Relaxed structures from a DFT study of Mg on Si's site at the 90° Shockley partial in Si (Fd-3m)

They can include metastable forms and reference structures, such as a clean host or a free molecule. Learned potentials proposed many of the starting structures, and made any amorphous part.

The defect in the dipole's cell (MgSi575), relaxed in r2SCAN:
576
Lattice="18.8602 -18.9094 0.0129 21.0645 18.9094 -0.0214 0 0 15.3992" pbc="T T T"
Si 19.641 -16.148 0.015
Si 21.829 -15.345 0.017
Si 15.068 -13.002 0.014
Si 21.74 -12.987 0.013
Si 17.29 -12.204 0.016
Si 23.924 -12.156 0.012
Si 10.547 -9.869 0.016
Si 17.262 -9.839 0.013
Si 23.902 -9.814 0.01
Si 19.488 -9.053 0.012
Si 19.519 -6.692 0.014
Si 26.134 -6.689 0.004
Si 8.261 -5.883 0.008
Si 15.07 -5.897 0.006
Si 21.746 -5.901 0.012
Si 28.348 -5.918 0.027
Si 28.398 -3.571 0.042
Si 15.168 -3.531 0.006
Si 21.853 -3.543 0.014
Si 3.682 -2.755 0.015
Si 17.443 -2.758 0.007
Si 24.086 -2.751 0.008
Si 17.737 -0.409 0.015
Si 24.364 -0.399 0
Si 1.085 0.399 0.021
Si 19.976 0.397 0.001
Si 20.258 2.746 0.01
Si 26.984 2.715 0.003
Si 34.007 2.692 0.01
Si 7.339 2.794 0
Si 13.742 2.895 0.016
Si 22.507 3.544 0.012
Si 36.218 3.542 0.004
Si 15.952 3.602 0.007
Si 29.352 5.829 0.025
Si 16.017 5.937 0.007
Si 22.617 5.902 0.007
Si 31.604 6.637 0
Si 18.227 6.708 0.003
Si 24.861 6.68 0.012
Si 24.893 9.046 0.004
Si 18.251 9.054 0.001
Si 13.851 9.823 0.016
Si 20.458 9.849 -0.004
Si 27.129 9.827 0.011
Si 13.832 12.158 0.045
Si 20.425 12.204 -0.009
Si 27.105 12.203 -0.002
Si 16.027 12.935 -0.016
Si 22.633 12.996 -0.009
Si 22.539 15.355 -0.013
Si 18.113 16.131 -0.016
Si 30.611 -2.827 0.143
Si 3.35 -0.396 0.075
Si 7.629 0.43 0.07
Si 29.302 3.431 0.06
Si 13.345 0.613 0.264
Si 31.174 -0.618 0.82
Si 11.132 0.618 1.255
Si 33.39 -0.618 1.713
Si 11.72 -3.424 1.806
Si 10.576 2.87 1.76
Si 16.327 -16.147 1.937
Si 18.526 -15.344 1.942
Si 18.424 -12.988 1.937
Si 25.024 -12.956 1.922
Si 13.895 -12.258 1.937
Si 20.631 -12.196 1.936
Si 13.892 -9.865 1.929
Si 20.599 -9.84 1.934
Si 27.188 -9.816 1.907
Si 16.132 -9.064 1.939
Si 29.406 -9.094 1.925
Si 9.431 -9.041 1.942
Si 22.807 -9.04 1.936
Si 29.404 -6.774 1.933
Si 16.166 -6.687 1.942
Si 22.835 -6.69 1.936
Si 9.436 -6.636 1.929
Si 18.413 -5.909 1.94
Si 25.05 -5.906 1.929
Si 11.687 -5.824 1.869
Si 25.136 -3.555 1.936
Si 4.836 -3.533 1.944
Si 18.517 -3.545 1.945
Si 33.769 -2.914 1.933
Si 20.767 -2.753 1.938
Si 14.057 -2.701 1.909
Si 21.01 -0.398 1.941
Si 27.575 -0.424 1.93
Si 23.262 0.4 1.914
Si 37.716 0.403 1.898
Si 23.602 2.747 1.937
Si 4.075 2.763 1.932
Si 16.966 2.751 1.936
Si 32.728 3.377 1.927
Si 19.191 3.544 1.936
Si 25.892 3.511 1.946
Si 6.226 3.611 1.904
Si 12.71 3.731 1.921
Si 32.719 5.795 1.921
Si 19.298 5.899 1.929
Si 25.978 5.882 1.937
Si 12.734 6.039 1.928
Si 14.951 6.735 1.93
Si 21.521 6.698 1.93
Si 8.342 6.771 1.862
Si 28.265 9.033 1.938
Si 14.958 9.062 1.936
Si 21.557 9.057 1.925
Si 17.157 9.843 1.925
Si 23.781 9.848 1.925
Si 17.125 12.185 1.921
Si 23.758 12.213 1.92
Si 19.316 12.986 1.918
Si 25.981 13.011 1.922
Si 19.221 15.336 1.909
Si 21.404 16.144 1.911
Si 21.086 18.503 1.915
Si 31.599 -6.017 2.008
Si 27.351 -2.782 1.965
Si 7.059 -2.704 1.954
Si 14.526 -0.373 2.01
Si 4.479 0.416 1.997
Si 16.744 0.398 1.963
Si 30.373 2.647 2.035
Si 28.244 6.635 1.963
Si 31.588 -3.692 2.066
Si 6.792 -0.337 2.105
Si 29.765 0.352 2.367
Si 11.232 -0.34 3.463
Si 34.32 0.345 3.682
Si 9.466 3.685 3.695
Si 26.09 -9.068 3.84
Si 12.777 -9.031 3.846
Si 12.793 -6.632 3.825
Si 10.66 -2.647 3.754
Si 24.282 -0.402 3.85
Si 36.609 -0.416 3.785
Si 1.104 0.406 3.84
Si 26.502 0.371 3.828
Si 33.996 2.705 3.822
Si 13.683 2.784 3.828
Si 36.217 3.535 3.832
Si 9.449 6.009 3.764
Si 18.242 9.033 3.846
Si 24.907 9.069 3.85
Si 20.449 9.836 3.85
Si 20.42 12.192 3.843
Si 27.146 12.258 3.844
Si 22.625 12.986 3.843
Si 22.526 15.343 3.836
Si 18.124 16.142 3.833
Si 19.649 -16.145 3.866
Si 21.833 -15.34 3.869
Si 15.068 -13.009 3.856
Si 21.735 -12.99 3.862
Si 17.291 -12.211 3.86
Si 23.926 -12.192 3.857
Si 10.548 -9.87 3.862
Si 17.264 -9.847 3.859
Si 23.891 -9.849 3.857
Si 19.489 -9.059 3.859
Si 19.522 -6.7 3.859
Si 26.093 -6.74 3.852
Si 28.308 -6.039 3.853
Si 15.054 -5.87 3.865
Si 21.746 -5.903 3.86
Si 8.323 -5.801 3.862
Si 28.328 -3.732 3.865
Si 34.838 -3.626 3.877
Si 15.126 -3.493 3.872
Si 21.847 -3.549 3.859
Si 8.311 -3.386 3.853
Si 3.66 -2.765 3.861
Si 24.072 -2.757 3.858
Si 17.419 -2.744 3.872
Si 3.336 -0.404 3.866
Si 17.705 -0.394 3.932
Si 13.428 0.426 3.903
Si 19.967 0.399 3.893
Si 20.262 2.75 3.864
Si 26.978 2.702 3.894
Si 7.293 2.895 3.856
Si 15.902 3.547 3.856
Si 22.511 3.548 3.859
Si 29.352 5.829 3.916
Si 15.996 5.896 3.852
Si 22.623 5.91 3.855
Si 31.607 6.634 3.853
Si 18.21 6.684 3.852
Si 24.867 6.696 3.855
Si 11.642 6.772 3.85
Si 11.641 9.092 3.856
Si 13.861 9.807 3.867
Si 27.147 9.867 3.852
Si 13.852 12.129 3.891
Si 16.032 12.944 3.858
Si 30.466 -2.873 3.998
Si 29.317 3.431 3.98
Si 7.701 0.604 4.123
Si 29.887 -0.63 4.537
Si 9.904 0.608 5.124
Si 27.688 -0.615 5.57
Si 10.443 2.852 5.628
Si 11.71 -3.434 5.74
Si 33.453 -0.434 5.683
Si 37.718 0.399 5.708
Si 8.356 6.75 5.714
Si 21.116 18.511 5.744
Si 16.305 -16.154 5.783
Si 18.511 -15.354 5.79
Si 18.415 -12.996 5.789
Si 25.022 -12.943 5.796
Si 13.943 -12.205 5.781
Si 20.623 -12.206 5.788
Si 20.588 -9.851 5.787
Si 13.917 -9.83 5.77
Si 27.195 -9.827 5.76
Si 22.796 -9.058 5.781
Si 29.401 -9.066 5.791
Si 9.429 -9.045 5.787
Si 16.152 -9.047 5.782
Si 16.182 -6.68 5.78
Si 22.817 -6.712 5.785
Si 29.401 -6.745 5.797
Si 9.434 -6.644 5.784
Si 31.61 -6.016 5.819
Si 18.427 -5.905 5.784
Si 25.028 -5.942 5.779
Si 11.682 -5.831 5.763
Si 25.088 -3.607 5.786
Si 4.82 -3.549 5.779
Si 18.532 -3.547 5.784
Si 27.298 -2.901 5.774
Si 20.781 -2.75 5.787
Si 33.715 -2.801 5.767
Si 7.028 -2.707 5.77
Si 14.017 -2.695 5.821
Si 21.051 -0.4 5.801
Si 4.314 0.409 5.821
Si 23.286 0.407 5.789
Si 16.95 2.748 5.789
Si 4.077 2.774 5.783
Si 23.593 2.756 5.79
Si 19.184 3.539 5.785
Si 25.868 3.533 5.794
Si 32.864 3.508 5.779
Si 6.234 3.632 5.801
Si 12.656 3.584 5.755
Si 12.702 5.93 5.762
Si 19.294 5.898 5.781
Si 25.968 5.899 5.786
Si 32.787 5.882 5.771
Si 14.919 6.68 5.776
Si 21.52 6.691 5.781
Si 28.222 6.678 5.804
Si 14.948 9.014 5.781
Si 21.555 9.05 5.775
Si 28.255 9.06 5.783
Si 17.151 9.807 5.772
Si 23.78 9.839 5.776
Si 17.134 12.148 5.766
Si 23.752 12.203 5.769
Si 19.316 12.984 5.766
Si 25.973 12.996 5.769
Si 19.232 15.341 5.758
Si 21.416 16.148 5.763
Si 31.591 -3.695 5.855
Si 6.524 -0.373 5.883
Si 16.58 0.407 5.856
Si 30.64 2.68 5.874
Si 14.259 -0.333 5.952
Si 31.274 0.371 6.09
Si 9.812 -0.372 7.31
Si 10.409 -2.68 7.597
Si 26.751 0.336 7.572
Si 34.522 0.365 7.594
Si 9.462 3.677 7.588
Si 9.44 6 7.641
Si 19.639 -16.148 7.719
Si 21.827 -15.346 7.719
Si 15.073 -12.996 7.712
Si 21.738 -12.989 7.714
Si 17.294 -12.201 7.716
Si 23.923 -12.159 7.713
Si 10.55 -9.862 7.713
Si 17.264 -9.835 7.713
Si 23.9 -9.817 7.709
Si 12.787 -9.051 7.696
Si 19.49 -9.05 7.713
Si 26.107 -9.036 7.686
Si 12.816 -6.665 7.675
Si 19.522 -6.69 7.714
Si 26.13 -6.697 7.702
Si 8.26 -5.882 7.709
Si 15.072 -5.895 7.707
Si 21.75 -5.899 7.712
Si 28.343 -5.935 7.719
Si 28.39 -3.593 7.727
Si 34.829 -3.639 7.663
Si 8.186 -3.509 7.698
Si 15.17 -3.529 7.707
Si 21.855 -3.54 7.716
Si 3.683 -2.755 7.72
Si 17.444 -2.756 7.711
Si 24.09 -2.749 7.71
Si 17.739 -0.407 7.721
Si 24.436 -0.405 7.654
Si 36.732 -0.413 7.656
Si 1.082 0.398 7.735
Si 19.979 0.397 7.711
Si 20.258 2.747 7.713
Si 27.023 2.697 7.676
Si 34.021 2.703 7.705
Si 7.338 2.793 7.701
Si 13.74 2.895 7.718
Si 22.508 3.543 7.716
Si 29.331 3.452 7.721
Si 36.228 3.548 7.7
Si 15.95 3.604 7.71
Si 29.359 5.844 7.706
Si 16.015 5.939 7.709
Si 22.617 5.902 7.709
Si 31.61 6.647 7.693
Si 11.643 6.743 7.683
Si 18.226 6.709 7.706
Si 24.861 6.679 7.714
Si 24.893 9.047 7.706
Si 11.643 9.067 7.69
Si 18.251 9.054 7.704
Si 13.861 9.792 7.702
Si 20.457 9.85 7.699
Si 27.128 9.83 7.715
Si 13.851 12.114 7.711
Si 20.426 12.205 7.694
Si 27.104 12.206 7.701
Si 16.032 12.933 7.675
Si 22.633 12.997 7.695
Si 22.54 15.356 7.692
Si 18.12 16.133 7.675
Si 30.61 -2.881 7.806
Si 3.348 -0.396 7.784
Si 7.627 0.43 7.771
Si 13.343 0.613 7.966
Si 31.165 -0.631 8.225
Si 11.13 0.618 8.957
Si 33.325 -0.619 9.336
Si 11.72 -3.424 9.506
Si 10.575 2.87 9.461
Si 16.319 -16.148 9.642
Si 18.521 -15.345 9.644
Si 18.422 -12.988 9.639
Si 25.024 -12.956 9.623
Si 13.898 -12.253 9.635
Si 20.63 -12.196 9.637
Si 13.895 -9.861 9.629
Si 20.6 -9.839 9.635
Si 27.187 -9.816 9.608
Si 16.135 -9.061 9.639
Si 29.402 -9.087 9.629
Si 9.432 -9.043 9.641
Si 22.809 -9.037 9.636
Si 29.399 -6.763 9.637
Si 16.169 -6.685 9.642
Si 22.841 -6.686 9.636
Si 9.436 -6.637 9.629
Si 18.417 -5.906 9.641
Si 25.056 -5.9 9.628
Si 11.688 -5.824 9.569
Si 4.836 -3.533 9.648
Si 18.523 -3.543 9.646
Si 25.153 -3.547 9.634
Si 33.772 -2.903 9.6
Si 20.776 -2.751 9.64
Si 14.057 -2.701 9.61
Si 21.054 -0.399 9.63
Si 27.633 -0.414 9.603
Si 23.33 0.388 9.592
Si 37.692 0.399 9.62
Si 23.622 2.739 9.628
Si 4.075 2.763 9.634
Si 16.965 2.754 9.639
Si 32.735 3.392 9.614
Si 19.191 3.545 9.638
Si 25.916 3.488 9.628
Si 6.226 3.611 9.605
Si 12.709 3.732 9.622
Si 32.723 5.806 9.614
Si 19.297 5.9 9.631
Si 25.989 5.865 9.627
Si 12.733 6.04 9.63
Si 14.95 6.737 9.635
Si 21.521 6.697 9.632
Si 8.342 6.77 9.562
Si 28.268 9.026 9.637
Si 14.956 9.064 9.641
Si 21.557 9.057 9.627
Si 17.155 9.846 9.626
Si 23.781 9.847 9.627
Si 17.121 12.189 9.621
Si 23.757 12.212 9.623
Si 19.312 12.989 9.619
Si 25.981 13.01 9.626
Si 19.213 15.34 9.609
Si 21.398 16.145 9.614
Si 21.071 18.503 9.629
Si 31.621 -6.086 9.665
Si 31.633 -3.782 9.683
Si 27.371 -2.77 9.651
Si 7.059 -2.704 9.656
Si 14.526 -0.373 9.711
Si 4.48 0.416 9.701
Si 16.743 0.4 9.665
Si 30.394 2.663 9.686
Si 28.252 6.624 9.657
Si 6.792 -0.337 9.807
Si 29.848 0.359 9.789
Si 11.232 -0.341 11.163
Si 34.198 0.324 11.379
Si 9.467 3.688 11.396
Si 26.099 -9.051 11.54
Si 12.776 -9.034 11.546
Si 12.793 -6.633 11.525
Si 10.659 -2.648 11.454
Si 24.341 -0.403 11.545
Si 36.533 -0.421 11.489
Si 1.099 0.406 11.545
Si 33.968 2.697 11.523
Si 13.683 2.784 11.528
Si 36.198 3.525 11.535
Si 9.45 6.013 11.465
Si 24.875 6.684 11.547
Si 18.239 9.037 11.547
Si 24.911 9.06 11.546
Si 20.415 12.194 11.544
Si 27.148 12.251 11.545
Si 22.622 12.986 11.544
Si 22.521 15.343 11.538
Si 18.107 16.146 11.532
Si 19.647 -16.143 11.568
Si 21.833 -15.338 11.57
Si 15.059 -13.016 11.557
Si 21.737 -12.986 11.562
Si 17.284 -12.216 11.561
Si 23.93 -12.184 11.558
Si 10.548 -9.874 11.561
Si 17.263 -9.85 11.559
Si 23.898 -9.838 11.557
Si 19.489 -9.06 11.559
Si 19.526 -6.699 11.559
Si 26.109 -6.717 11.553
Si 28.321 -5.982 11.559
Si 15.055 -5.871 11.565
Si 21.752 -5.901 11.56
Si 8.324 -5.804 11.563
Si 28.379 -3.65 11.571
Si 34.817 -3.613 11.568
Si 15.128 -3.494 11.571
Si 21.863 -3.546 11.56
Si 8.312 -3.388 11.553
Si 30.588 -2.984 11.58
Si 3.656 -2.765 11.562
Si 24.094 -2.754 11.561
Si 17.422 -2.744 11.57
Si 3.332 -0.404 11.569
Si 17.719 -0.395 11.625
Si 13.428 0.426 11.602
Si 19.989 0.396 11.579
Si 26.586 0.354 11.556
Si 20.271 2.747 11.559
Si 26.99 2.693 11.587
Si 7.294 2.896 11.556
Si 22.522 3.54 11.551
Si 15.901 3.552 11.559
Si 29.36 5.806 11.61
Si 15.993 5.903 11.558
Si 22.628 5.904 11.55
Si 31.607 6.63 11.55
Si 18.208 6.687 11.553
Si 11.642 6.778 11.551
Si 11.638 9.099 11.557
Si 13.858 9.816 11.574
Si 20.447 9.838 11.55
Si 27.151 9.858 11.553
Si 13.844 12.141 11.599
Si 16.023 12.954 11.555
Si 29.325 3.397 11.657
Si 7.704 0.606 11.822
Mg 29.928 -0.548 12.195
Si 9.907 0.61 12.824
Si 10.444 2.854 13.328
Si 11.71 -3.435 13.439
Si 33.333 -0.454 13.413
Si 37.684 0.391 13.4
Si 8.357 6.756 13.414
Si 21.095 18.51 13.439
Si 16.293 -16.158 13.485
Si 18.503 -15.357 13.49
Si 18.412 -12.998 13.489
Si 25.024 -12.938 13.496
Si 13.935 -12.213 13.483
Si 20.621 -12.205 13.488
Si 13.913 -9.835 13.47
Si 20.59 -9.849 13.487
Si 27.197 -9.819 13.46
Si 9.43 -9.051 13.488
Si 16.149 -9.051 13.482
Si 22.799 -9.053 13.482
Si 29.4 -9.051 13.49
Si 16.181 -6.683 13.479
Si 22.825 -6.706 13.486
Si 29.398 -6.722 13.499
Si 9.434 -6.648 13.484
Si 31.603 -5.991 13.534
Si 18.426 -5.907 13.482
Si 25.036 -5.928 13.481
Si 11.681 -5.833 13.463
Si 4.82 -3.551 13.477
Si 25.123 -3.592 13.488
Si 18.535 -3.548 13.482
Si 20.785 -2.751 13.483
Si 27.329 -2.826 13.495
Si 33.716 -2.802 13.483
Si 7.029 -2.707 13.469
Si 14.018 -2.696 13.519
Si 27.635 -0.521 13.466
Si 21.063 -0.401 13.492
Si 4.32 0.411 13.518
Si 16.585 0.405 13.548
Si 23.302 0.403 13.477
Si 16.953 2.747 13.485
Si 4.08 2.776 13.481
Si 23.597 2.752 13.486
Si 19.188 3.537 13.48
Si 25.871 3.529 13.487
Si 32.847 3.494 13.486
Si 6.236 3.635 13.5
Si 12.657 3.586 13.454
Si 12.702 5.932 13.461
Si 19.296 5.896 13.477
Si 25.97 5.894 13.483
Si 32.776 5.874 13.473
Si 14.916 6.693 13.482
Si 21.523 6.688 13.476
Si 28.229 6.656 13.504
Si 14.94 9.032 13.493
Si 21.557 9.048 13.472
Si 28.259 9.044 13.483
Si 17.147 9.814 13.472
Si 23.782 9.834 13.472
Si 17.124 12.155 13.466
Si 23.753 12.199 13.465
Si 19.308 12.986 13.466
Si 25.974 12.994 13.467
Si 19.217 15.343 13.458
Si 21.404 16.148 13.462
Si 31.583 -3.656 13.567
Si 6.527 -0.372 13.58
Si 14.262 -0.334 13.648
Si 30.608 2.68 13.601
Si 31.244 0.445 14.151
Si 9.813 -0.372 15.008
Si 10.409 -2.68 15.295
Si 34.486 0.353 15.29
Si 9.464 3.68 15.286
Si 9.441 6.003 15.34
Si 12.783 -9.055 15.397
Si 26.11 -9.029 15.387
Si 12.814 -6.669 15.374
Si 34.82 -3.64 15.382
Si 8.186 -3.509 15.396
Si 36.711 -0.418 15.354
Si 26.63 0.373 15.361
Si 11.645 6.746 15.38
Si 11.643 9.07 15.386
